Relaxed structures from a DFT study of these cases:
- an O vacancy with added H near the interface of amorphous Al2O3 on amorphous InGaZnO4
- an O vacancy near the interface of amorphous Al2O3 on amorphous InGaZnO4

They can include metastable forms and reference structures, such as a clean host or a free molecule. Learned potentials proposed many of the starting structures, and made any amorphous part.

A periodic cell (Al52Ga20HIn20O157Zn20, net moment 1 μB), relaxed in r2SCAN:
270
Lattice="11 0 0 0 11 0 0 0 25.6374" pbc="T T T"
O 7.581 9.454 0.214
O 0.287 9.875 0.205
Ga 8.303 3.728 0.279
In 2.577 3.925 0.43
Zn 6.945 0.24 0.608
Zn 3.561 0.475 0.619
O 5.717 7.149 0.667
In 9.426 9.04 1.02
Ga 5.711 5.252 1.091
O 8.951 5.279 1.137
In 10.934 6.098 1.126
In 3.568 7.439 1.082
O 1.385 7.676 1.114
O 5.881 3.164 1.163
O 3.853 5.33 1.268
O 3.055 2.138 1.536
O 9.152 2.598 1.494
Zn 0.062 2.855 1.595
O 3.355 9.79 1.597
O 0.446 0.928 1.696
Zn 1.475 9.594 1.802
O 0.964 4.464 2.119
O 5.892 0.239 2.325
O 9.704 7.5 2.509
O 8.864 10.501 2.479
Ga 5.756 2.065 2.582
O 6.41 5.465 2.874
Zn 8.469 5.83 3.002
Ga 10.425 0.271 3.06
O 4.276 7.612 3.086
Ga 2.838 1.994 3.324
Zn 8.924 2.878 3.35
O 0.48 9.723 3.492
In 4.277 9.773 3.471
O 1.143 6.686 3.727
O 7.248 2.042 3.752
O 4.541 2.652 3.811
Ga 1.445 4.845 3.905
Ga 10.833 7.95 3.915
Zn 4.997 4.553 4.002
In 7.372 10.799 4.006
O 1.522 2.911 4.208
O 3.05 0.387 4.262
O 9.428 4.478 4.301
In 6.014 7.204 4.285
O 10.071 1.469 4.386
Zn 2.958 7.016 4.399
O 6.046 9.277 4.404
O 3.232 5.062 4.541
O 7.948 6.84 4.951
O 2.972 8.829 5.102
Zn 1.631 10.221 5.1
Zn 10.731 3.297 5.393
Ga 6.721 2.514 5.507
O 6.176 4.257 5.562
O 10.615 8.063 5.698
O 8.477 10.252 5.711
O 5.98 0.87 5.767
O 0.984 4.82 5.885
Zn 3.972 1.022 6.043
In 8.266 4.999 6.043
In 2.682 3.393 6.105
O 4.976 6.803 6.125
In 9.819 0.753 6.447
O 8.381 2.669 6.355
In 8.704 8.235 6.549
O 0.623 10.631 6.634
Zn 0.377 6.489 6.682
In 3.838 8.315 6.943
O 0.067 2.415 7.073
O 4.289 10.429 7.197
Zn 5.588 5.498 7.442
O 9.49 6.26 7.363
In 6.567 10.75 7.483
O 1.725 7.706 7.611
O 7.071 8.722 7.767
O 3.828 4.287 7.928
O 7.31 4.655 7.94
Ga 0.766 9.321 7.88
O 8.489 0.572 8.129
O 6.003 1.891 8.499
In 7.955 2.679 8.502
H 3.131 4.571 8.569
O 10.081 9.07 8.663
Ga 4.369 2.632 8.755
In 0.265 3.062 9.009
Zn 8.613 5.607 9.038
O 4.153 8.454 9.032
Ga 3.904 10.367 9.053
O 3.364 1.195 9.322
O 5.711 6.216 9.306
O 1.948 9.832 9.283
O 9.395 3.822 9.581
Zn 2.272 7.752 9.618
In 6.277 8.223 9.663
O 5.772 10.418 9.655
O 10.939 1.216 9.902
O 1.886 3.941 9.912
In 9.342 10.94 9.953
Zn 1.658 0.464 10.229
Ga 9.988 7.947 10.181
O 8.313 7.095 10.265
O 4.583 3.506 10.434
O 0.52 6.988 10.404
Zn 6.145 1.134 10.532
O 8.023 1.538 10.569
Ga 4.763 5.355 10.577
O 3.214 6.492 10.81
Ga 2.936 2.996 11.259
O 9.78 9.418 11.345
In 1.308 5.441 11.609
In 9.182 2.839 11.691
O 2.192 1.435 11.792
O 3.312 9.416 11.889
Zn 7.603 6.311 12.016
Ga 4.204 7.617 12.024
O 5.848 8.595 11.968
O 10.98 3.768 12.076
O 5.206 1.266 12.209
O 5.482 6.032 12.161
O 8.149 4.539 12.399
O 2.893 4.305 12.511
Zn 4.907 10.398 12.469
O 10.119 1.201 12.855
Ga 0.944 1.309 13.12
Ga 9.785 8.964 13.132
O 8.278 7.791 13.233
Ga 2.23 9.136 13.372
Zn 4.341 4.962 13.523
O 3.237 7.359 13.54
O 0.525 8.268 13.453
Ga 5.922 2.063 13.676
O 0.629 5.603 13.674
O 7.769 2.212 13.805
Ga 6.66 8.485 13.762
Al 10.992 4.005 13.851
O 5.866 3.867 14
O 1.477 10.777 13.964
Al 7.751 4.08 14.061
O 6.219 10.24 14.075
O 1.024 2.671 14.329
O 9.487 9.951 14.626
Al 0.64 6.977 14.688
In 9.279 1.077 14.822
O 9.485 3.878 14.815
O 7.465 5.602 15.034
O 3.111 9.266 15.112
O 5.731 7.647 15.225
Al 3.647 7.544 15.35
O 5.299 1.483 15.368
O 4.135 5.735 15.389
O 10.2 7.242 15.641
Al 1.951 10.466 15.694
Al 6.163 10.966 15.681
O 3.073 3.443 15.843
Al 5.841 5.722 15.846
O 1.976 6.797 15.777
Al 1.397 2.566 16.099
Al 2.474 5.086 16.138
Al 8.629 6.508 16.069
Al 9.83 8.989 16.1
O 7.809 0.305 16.234
O 2.253 1.045 16.301
O 10.543 1.899 16.418
Al 4.593 2.786 16.417
O 0.703 4.294 16.394
O 8.182 8.267 16.367
O 0.475 9.675 16.387
Al 9.856 3.602 16.661
O 5.753 4.119 16.773
O 5.519 9.783 16.803
Al 6.51 8.255 16.934
O 8.077 2.795 17.202
O 8.912 5.141 17.191
O 3.965 7.701 17.303
O 6.652 6.425 17.362
Al 7.29 4.295 17.62
O 2.723 10.192 17.684
Al 7.898 1.155 17.779
O 4.298 1.953 17.93
O 2.602 5.242 17.899
Al 4.188 9.343 17.86
Al 2.635 1.077 18.15
O 1.532 2.557 18.104
Al 0.982 9.589 18.095
Al 2.753 6.907 18.357
O 10.276 3.494 18.516
Al 1.124 4.336 18.496
O 10.17 9.087 18.531
O 6.483 0.543 18.648
O 1.379 7.962 18.577
O 9.325 0.81 18.75
Al 10.885 1.802 18.697
O 6.744 8.521 18.715
O 0.091 5.762 18.831
O 0.854 0.198 18.85
Al 7.197 6.8 19.139
Al 9.45 5.045 19.205
O 7.458 4.736 19.321
O 8.93 6.837 19.336
Al 10.686 7.434 19.263
Al 5.117 1.519 19.471
O 4.551 9.355 19.637
Al 9.477 10.294 19.645
Al 6.382 9.979 19.794
O 3.344 0.888 19.884
O 3.463 6.772 19.968
O 1.837 4.271 20.292
O 5.951 6.394 20.345
O 5.995 2.801 20.442
O 0.425 1.897 20.48
O 7.994 10.181 20.509
Al 0.964 0.181 20.728
Al 6.153 4.624 20.77
Al 4.849 7.766 20.756
O 2.069 9.748 20.839
O 5.573 0.355 20.878
O 9.771 4.705 20.927
Al 3.754 10.469 20.943
Al 2.939 5.463 21.022
O 0.115 7.457 20.987
O 10.441 10.336 21.078
Al 1.307 3.021 21.428
O 6.205 8.78 21.462
O 4.37 4.56 21.599
Al 6.608 1.653 21.801
Al 0.069 5.764 21.796
Al 1.676 8.153 21.759
O 3.622 8.255 22.02
O 1.84 6.271 22.149
Al 7.602 9.606 22.132
O 8.275 2.327 22.224
O 7.185 4.843 22.288
Al 8.873 4.188 22.369
O 0.999 0.43 22.536
O 2.69 2.445 22.461
O 0.451 3.977 22.608
O 3.874 10.928 22.745
Al 4.148 3.352 22.879
Al 10.613 10.205 22.866
O 7.001 0.088 23.003
O 9.062 9.05 22.985
O 5.619 2.388 23.103
O 9.783 5.916 23.07
Al 2.471 0.848 23.283
O 0.771 8.82 23.261
O 5.026 6.416 23.594
Al 4.149 7.887 23.638
Al 6.578 5.734 23.704
Al 9.274 7.432 23.745
Al 5.358 10.801 23.717
Al 8.712 1.698 23.841
O 9.998 0.502 24.171
O 9.32 3.523 24.179
O 7.581 7.136 24.195
Al 0.105 3.909 24.295
O 5.367 9.101 24.252
O 4.067 3.451 24.647
O 2.839 8.017 24.773
O 2.155 0.482 24.933
Al 5.721 2.628 24.998
Al 1.053 8.353 24.992
O 7.507 1.929 25.142
O 6.696 4.572 25.082
O 5.206 0.786 25.201
O 0.988 5.133 25.17
O 10.268 7.622 25.206
Al 6.559 8.192 25.208
O 0.615 2.545 25.287
Al 0.454 0.709 25.465

A periodic cell (Al52Ga20HIn20O157Zn20, charge +3), relaxed in r2SCAN:
270
Lattice="11 0 0 0 11 0 0 0 25.6374" pbc="T T T"
Ga 8.287 3.717 0.248
O 0.247 9.879 0.2
O 7.518 9.445 0.27
In 2.554 3.903 0.427
Zn 6.888 0.243 0.578
Zn 3.511 0.533 0.593
O 5.69 7.134 0.704
In 3.526 7.393 1.028
In 9.393 9.045 0.983
Ga 5.672 5.239 1.129
O 8.927 5.253 1.147
In 10.894 6.105 1.1
O 1.356 7.674 1.089
O 5.857 3.162 1.22
O 3.808 5.304 1.321
O 9.125 2.564 1.469
O 3.312 9.811 1.522
O 3.05 2.153 1.62
Zn 0.03 2.845 1.554
O 0.443 0.933 1.686
Zn 1.443 9.586 1.767
O 0.889 4.441 2.166
O 5.871 0.238 2.364
O 9.65 7.503 2.496
O 8.889 10.469 2.526
Ga 5.746 2.072 2.64
O 6.349 5.48 2.941
Zn 8.405 5.839 2.965
Ga 10.442 0.283 3.052
O 4.257 7.631 3.059
Zn 8.885 2.905 3.28
In 4.31 9.758 3.297
Ga 2.869 2.035 3.408
O 0.496 9.735 3.493
O 1.139 6.769 3.655
O 7.279 1.982 3.786
Ga 1.396 4.924 3.87
Ga 10.784 7.977 3.878
O 4.57 2.621 3.951
In 7.396 10.753 3.997
Zn 4.95 4.548 4.12
O 3.067 0.362 4.28
O 9.299 4.475 4.292
In 5.976 7.232 4.299
O 10.118 1.473 4.41
O 1.627 2.953 4.385
Zn 2.915 7.096 4.36
O 5.97 9.332 4.46
O 3.166 5.137 4.616
O 7.917 6.923 4.976
Zn 1.606 10.135 5.111
O 3.029 8.846 5.178
Zn 10.603 3.28 5.379
Ga 6.885 2.504 5.543
O 6.283 4.219 5.562
Zn 4.305 0.373 5.725
O 0.716 4.993 5.729
O 10.585 8.146 5.667
O 8.454 10.252 5.75
O 6.127 0.891 5.911
In 8.257 5.098 6.045
O 5.007 6.711 6.143
In 2.338 3.734 6.24
In 9.841 0.697 6.433
O 8.585 2.625 6.411
In 8.695 8.26 6.577
Zn 0.31 6.615 6.691
O 0.653 10.665 6.668
O 0.567 2.615 7.014
In 3.858 8.18 7
O 4.452 10.265 7.251
Zn 5.518 5.248 7.388
O 9.453 6.313 7.39
O 3.918 3.81 7.517
O 1.711 7.7 7.627
In 6.666 10.729 7.624
O 7.111 8.7 7.848
O 7.348 4.589 7.929
Ga 0.781 9.345 7.925
O 8.611 0.568 8.192
O 6.077 1.792 8.598
In 7.978 2.653 8.563
Ga 4.406 2.534 8.735
O 10.102 9.067 8.685
In 0.219 3.066 8.986
H 2.33 4.616 9.117
Zn 8.585 5.59 9.056
O 4.159 8.368 9.094
Ga 3.964 10.261 9.101
O 3.435 1.074 9.238
O 5.601 6.093 9.211
O 1.98 9.794 9.303
O 9.406 3.819 9.605
Zn 2.201 7.735 9.687
In 6.273 8.087 9.68
O 0.023 1.192 9.762
O 1.742 4.198 9.756
O 5.81 10.342 9.754
In 9.42 10.973 10.071
Zn 1.748 0.505 10.153
Ga 9.98 7.929 10.197
O 4.555 3.464 10.346
O 8.278 7.086 10.257
O 0.486 6.949 10.441
Zn 6.206 1.066 10.573
O 8.058 1.539 10.627
Ga 4.696 5.304 10.57
O 3.168 6.453 10.839
O 9.758 9.396 11.358
O 2.203 1.449 11.729
Ga 3.562 2.629 11.742
In 1.371 5.353 11.661
In 9.205 2.867 11.793
O 3.327 9.418 11.862
Ga 4.216 7.611 12.013
O 5.859 8.584 11.967
O 5.489 6.033 12.089
Zn 7.6 6.344 12.061
O 5.064 1.415 12.217
O 0.024 3.754 12.16
O 8.142 4.569 12.374
O 3.085 4.202 12.48
Zn 4.875 10.388 12.511
O 10.119 1.114 12.76
Ga 0.937 1.279 13.049
O 8.278 7.83 13.23
Ga 9.802 8.979 13.17
O 0.532 8.266 13.43
Ga 2.236 9.124 13.355
O 3.262 7.35 13.528
Zn 4.383 5.058 13.565
Ga 5.969 2.089 13.738
O 7.8 2.205 13.723
O 0.749 5.61 13.668
Ga 6.667 8.523 13.771
O 1.51 10.773 13.917
O 5.899 3.89 13.968
Al 0.095 4.027 14.019
Al 7.766 4.123 14.046
O 6.19 10.309 14.023
O 1.061 2.58 14.283
Al 0.652 6.994 14.686
O 9.507 9.963 14.662
In 9.305 1.075 14.807
O 9.462 3.848 14.775
O 7.471 5.641 15.011
O 3.156 9.29 15.067
O 5.741 7.686 15.21
O 5.285 1.508 15.365
O 4.154 5.764 15.397
Al 3.663 7.57 15.358
O 10.207 7.254 15.631
Al 1.988 10.481 15.662
Al 6.143 10.985 15.679
O 3.081 3.47 15.804
O 1.991 6.837 15.774
Al 5.859 5.757 15.862
Al 1.421 2.562 16.057
O 0.664 4.301 16.075
Al 2.44 5.101 16.098
Al 8.63 6.537 16.07
O 7.788 0.345 16.194
Al 9.86 9.002 16.167
O 2.288 1.055 16.279
O 0.528 9.675 16.348
O 10.55 1.905 16.396
Al 4.585 2.828 16.424
O 8.191 8.294 16.356
Al 9.844 3.608 16.632
O 5.771 4.141 16.755
O 5.521 9.793 16.789
Al 6.531 8.284 16.94
O 8.089 2.808 17.189
O 8.916 5.151 17.166
O 3.966 7.706 17.297
O 6.667 6.456 17.353
Al 7.3 4.302 17.62
O 2.748 10.206 17.663
Al 7.888 1.167 17.76
O 4.298 1.991 17.925
O 2.529 5.237 17.86
Al 4.199 9.346 17.863
O 1.533 2.604 18.038
Al 2.643 1.097 18.13
Al 1.016 9.609 18.059
Al 2.737 6.904 18.336
O 10.159 9.107 18.435
O 10.311 3.523 18.469
O 6.474 0.563 18.634
Al 10.884 1.809 18.642
Al 1.153 4.327 18.626
O 1.377 7.981 18.569
O 9.326 0.815 18.71
O 6.745 8.543 18.717
O 0.872 0.222 18.805
O 0.112 5.765 18.847
Al 7.203 6.818 19.139
Al 9.454 5.065 19.186
Al 10.694 7.451 19.238
O 7.465 4.76 19.314
O 8.942 6.859 19.296
Al 5.114 1.549 19.464
O 4.55 9.372 19.635
Al 9.464 10.294 19.601
Al 6.377 10.004 19.793
O 3.342 0.914 19.867
O 3.46 6.757 19.943
O 1.87 4.255 20.327
O 5.956 6.415 20.345
O 0.433 1.919 20.43
O 5.981 2.833 20.441
O 7.994 10.198 20.497
Al 0.96 0.198 20.689
Al 4.841 7.783 20.737
Al 6.148 4.649 20.778
O 2.073 9.771 20.829
O 5.572 0.383 20.876
O 9.762 4.72 20.91
Al 3.752 10.499 20.926
Al 2.944 5.485 21.048
O 0.099 7.484 20.969
O 10.446 10.328 21.025
Al 1.292 3.005 21.449
O 6.187 8.808 21.466
O 4.372 4.591 21.637
Al 1.664 8.171 21.738
Al 6.59 1.686 21.793
Al 0.046 5.789 21.78
O 3.606 8.232 22.003
O 1.809 6.283 22.142
Al 7.592 9.627 22.121
O 8.26 2.344 22.215
O 7.178 4.855 22.301
Al 8.868 4.195 22.357
O 0.969 0.463 22.504
O 2.68 2.451 22.478
O 0.417 3.971 22.604
O 3.862 10.929 22.737
Al 10.596 10.214 22.822
Al 4.135 3.361 22.891
O 7.005 0.11 23.018
O 9.047 9.059 22.973
O 5.606 2.398 23.116
O 9.77 5.92 23.065
O 0.758 8.846 23.243
Al 2.449 0.84 23.262
Al 4.135 7.902 23.624
Al 6.562 5.729 23.722
O 5.017 6.434 23.662
Al 9.246 7.437 23.726
Al 5.345 10.813 23.709
Al 8.663 1.674 23.821
O 9.975 0.504 24.158
O 9.298 3.521 24.188
O 7.569 7.13 24.225
Al 0.082 3.908 24.287
O 5.344 9.114 24.263
O 4.05 3.447 24.671
O 2.811 8.016 24.752
O 2.12 0.484 24.915
Al 5.707 2.644 25.009
Al 1.027 8.361 24.961
O 7.479 1.931 25.149
O 6.656 4.555 25.11
O 5.179 0.796 25.21
O 0.968 5.116 25.197
O 10.245 7.623 25.193
Al 6.516 8.175 25.215
O 0.611 2.548 25.287
Al 0.418 0.707 25.433

A periodic cell (Al52Ga20HIn20O157Zn20, charge +1), relaxed in r2SCAN:
270
Lattice="11 0 0 0 11 0 0 0 25.6374" pbc="T T T"
O 7.58 9.476 0.224
O 0.283 9.888 0.207
Ga 8.32 3.744 0.273
In 2.587 3.943 0.449
Zn 6.94 0.261 0.59
Zn 3.555 0.521 0.607
O 5.754 7.163 0.683
In 3.594 7.466 1.033
In 9.428 9.057 1.007
Ga 5.716 5.268 1.116
O 1.403 7.697 1.133
O 5.897 3.184 1.186
O 8.983 5.275 1.161
O 3.863 5.367 1.234
In 10.973 6.105 1.21
O 9.168 2.59 1.479
O 3.093 2.168 1.567
Zn 0.082 2.86 1.591
O 3.35 9.833 1.566
O 0.466 0.933 1.701
Zn 1.478 9.625 1.797
O 0.983 4.431 2.184
O 5.907 0.254 2.337
O 9.652 7.538 2.516
O 8.888 10.511 2.498
Ga 5.776 2.086 2.602
O 6.393 5.488 2.916
Zn 8.426 5.867 2.975
O 4.296 7.695 3.027
Ga 10.442 0.3 3.066
Zn 8.929 2.906 3.308
Ga 2.893 2.021 3.354
In 4.319 9.817 3.409
O 0.476 9.733 3.501
O 1.008 6.643 3.722
O 7.288 2.021 3.76
O 4.59 2.636 3.876
Ga 10.78 7.977 3.922
Ga 1.487 4.794 3.989
In 7.392 10.785 3.991
Zn 4.936 4.55 4.109
Zn 2.849 7.108 4.193
O 3.088 0.377 4.251
O 1.572 2.862 4.282
O 9.308 4.507 4.309
In 5.971 7.22 4.272
O 10.09 1.493 4.409
O 3.231 5.24 4.392
O 6.041 9.3 4.428
O 7.923 6.915 4.96
O 2.972 8.82 5.079
Zn 1.654 10.22 5.076
Ga 6.797 2.513 5.505
Zn 10.498 3.393 5.491
O 6.208 4.235 5.577
O 10.615 8.092 5.719
O 8.467 10.262 5.731
O 6.023 0.899 5.82
O 0.918 4.758 5.891
Zn 4.029 0.928 6.022
In 8.181 5.094 6.042
O 5.064 6.787 6.159
In 9.846 0.736 6.437
O 8.475 2.674 6.37
In 2.231 2.88 6.355
Zn 0.373 6.469 6.637
In 8.711 8.243 6.558
O 0.653 10.646 6.627
In 3.83 8.248 6.895
O 0.177 2.441 7.118
O 4.355 10.35 7.172
Zn 5.533 5.407 7.449
O 9.473 6.262 7.361
In 6.609 10.717 7.481
O 1.717 7.679 7.582
O 3.855 4.156 7.838
O 7.128 8.71 7.808
O 7.304 4.623 7.945
Ga 0.776 9.304 7.852
O 8.54 0.572 8.129
O 6.032 1.849 8.538
In 7.958 2.661 8.511
H 3.19 4.521 8.462
O 10.097 9.069 8.656
Ga 4.389 2.582 8.776
Zn 8.594 5.589 9.036
O 4.162 8.399 8.997
Ga 3.944 10.303 9.019
In 0.241 3.039 9.147
O 3.421 1.115 9.328
O 5.694 6.164 9.307
O 1.969 9.784 9.252
O 9.372 3.803 9.593
Zn 2.266 7.721 9.589
O 5.815 10.357 9.635
In 6.264 8.169 9.652
O 0.013 1.129 9.859
O 1.897 3.927 9.924
In 9.379 10.927 9.955
Ga 9.98 7.931 10.164
Zn 1.734 0.394 10.252
O 8.301 7.083 10.252
O 4.57 3.489 10.434
O 0.497 6.954 10.366
Zn 6.167 1.066 10.535
O 8.049 1.494 10.572
Ga 4.737 5.336 10.594
O 3.195 6.489 10.807
Ga 2.941 2.992 11.285
O 9.755 9.397 11.327
In 1.3 5.439 11.608
O 2.194 1.429 11.79
In 9.121 2.806 11.773
O 3.3 9.42 11.879
Zn 7.582 6.32 12.025
Ga 4.192 7.614 12.022
O 5.839 8.583 11.951
O 10.953 3.743 12.055
O 5.216 1.25 12.192
O 5.464 6.028 12.161
O 8.123 4.548 12.391
O 2.896 4.317 12.512
Zn 4.885 10.39 12.489
O 10.117 1.162 12.841
Ga 0.94 1.295 13.117
Ga 9.776 8.966 13.128
O 8.266 7.8 13.215
O 0.514 8.264 13.426
Ga 2.222 9.133 13.372
Zn 4.337 4.96 13.548
O 3.225 7.362 13.533
O 0.597 5.608 13.637
Ga 5.924 2.055 13.662
O 7.781 2.213 13.752
Al 10.984 4.002 13.843
Ga 6.651 8.486 13.764
O 5.864 3.854 13.988
O 1.476 10.771 13.963
Al 7.734 4.096 14.061
O 6.205 10.242 14.066
O 1.024 2.67 14.304
O 9.482 9.95 14.62
Al 0.624 6.973 14.669
In 9.279 1.074 14.824
O 9.469 3.874 14.793
O 7.452 5.618 15.024
O 3.113 9.27 15.102
O 5.725 7.657 15.221
O 5.301 1.489 15.353
O 4.134 5.744 15.39
Al 3.637 7.548 15.351
O 10.188 7.245 15.623
Al 1.957 10.468 15.7
Al 6.153 10.969 15.679
O 3.072 3.452 15.827
O 1.963 6.795 15.752
Al 5.837 5.742 15.86
Al 1.394 2.572 16.083
Al 2.457 5.088 16.134
Al 8.617 6.516 16.07
Al 9.831 8.991 16.099
O 7.801 0.313 16.221
O 2.253 1.054 16.29
O 0.692 4.299 16.343
O 10.54 1.906 16.392
Al 4.592 2.797 16.408
O 8.18 8.279 16.36
O 0.474 9.679 16.381
Al 9.857 3.609 16.65
O 5.757 4.129 16.766
O 5.513 9.789 16.801
Al 6.514 8.271 16.94
O 8.078 2.795 17.189
O 8.907 5.143 17.177
O 3.952 7.705 17.297
O 6.655 6.443 17.36
Al 7.293 4.291 17.622
O 2.718 10.199 17.668
Al 7.897 1.157 17.774
O 4.3 1.962 17.92
O 2.587 5.247 17.892
Al 4.181 9.347 17.86
Al 2.635 1.089 18.143
O 1.527 2.57 18.092
Al 0.978 9.597 18.093
Al 2.749 6.91 18.361
O 10.277 3.5 18.506
Al 1.128 4.339 18.522
O 10.168 9.094 18.526
O 6.482 0.551 18.643
O 1.379 7.969 18.574
O 9.328 0.815 18.74
Al 10.886 1.81 18.705
O 6.748 8.532 18.717
O 0.858 0.209 18.847
O 0.092 5.766 18.829
Al 7.201 6.81 19.141
Al 9.451 5.05 19.209
O 7.463 4.742 19.319
O 8.934 6.842 19.331
Al 10.688 7.44 19.262
Al 5.117 1.53 19.467
O 4.551 9.362 19.634
Al 9.476 10.301 19.643
Al 6.382 9.991 19.797
O 3.347 0.896 19.874
O 3.466 6.773 19.965
O 1.841 4.279 20.301
O 5.954 6.402 20.343
O 5.994 2.813 20.442
O 0.43 1.909 20.481
O 7.995 10.194 20.511
Al 0.965 0.19 20.727
Al 6.154 4.634 20.777
Al 4.852 7.775 20.751
O 2.071 9.759 20.84
O 5.573 0.366 20.877
O 9.78 4.71 20.931
Al 3.756 10.481 20.941
Al 2.943 5.474 21.033
O 0.118 7.464 20.985
O 10.442 10.343 21.075
Al 1.307 3.031 21.441
O 6.205 8.791 21.463
O 4.374 4.575 21.613
Al 6.609 1.667 21.801
Al 0.074 5.775 21.801
Al 1.675 8.164 21.761
O 3.625 8.263 22.013
Al 7.604 9.615 22.134
O 8.276 2.343 22.227
O 1.843 6.285 22.155
O 7.188 4.858 22.295
Al 8.875 4.202 22.373
O 0.997 0.44 22.536
O 2.695 2.453 22.464
O 0.464 3.994 22.625
O 3.875 10.937 22.747
Al 4.15 3.361 22.889
Al 10.611 10.214 22.864
O 7.003 0.101 23.006
O 9.064 9.061 22.992
O 5.624 2.402 23.108
O 9.792 5.925 23.076
Al 2.47 0.856 23.28
O 0.765 8.827 23.264
O 5.035 6.436 23.616
Al 4.155 7.905 23.629
Al 6.584 5.747 23.715
Al 5.359 10.818 23.718
Al 8.713 1.71 23.841
Al 9.288 7.442 23.755
O 9.997 0.513 24.174
O 9.325 3.537 24.185
O 7.593 7.148 24.201
Al 0.11 3.934 24.311
O 5.368 9.117 24.26
O 4.071 3.457 24.66
O 2.834 8.033 24.758
O 2.151 0.501 24.931
Al 5.73 2.652 25.004
Al 1.046 8.356 24.997
O 7.511 1.945 25.146
O 6.705 4.584 25.097
O 5.212 0.805 25.206
O 0.985 5.144 25.221
O 10.277 7.622 25.226
Al 6.569 8.206 25.206
O 0.617 2.558 25.292
Al 0.45 0.723 25.457
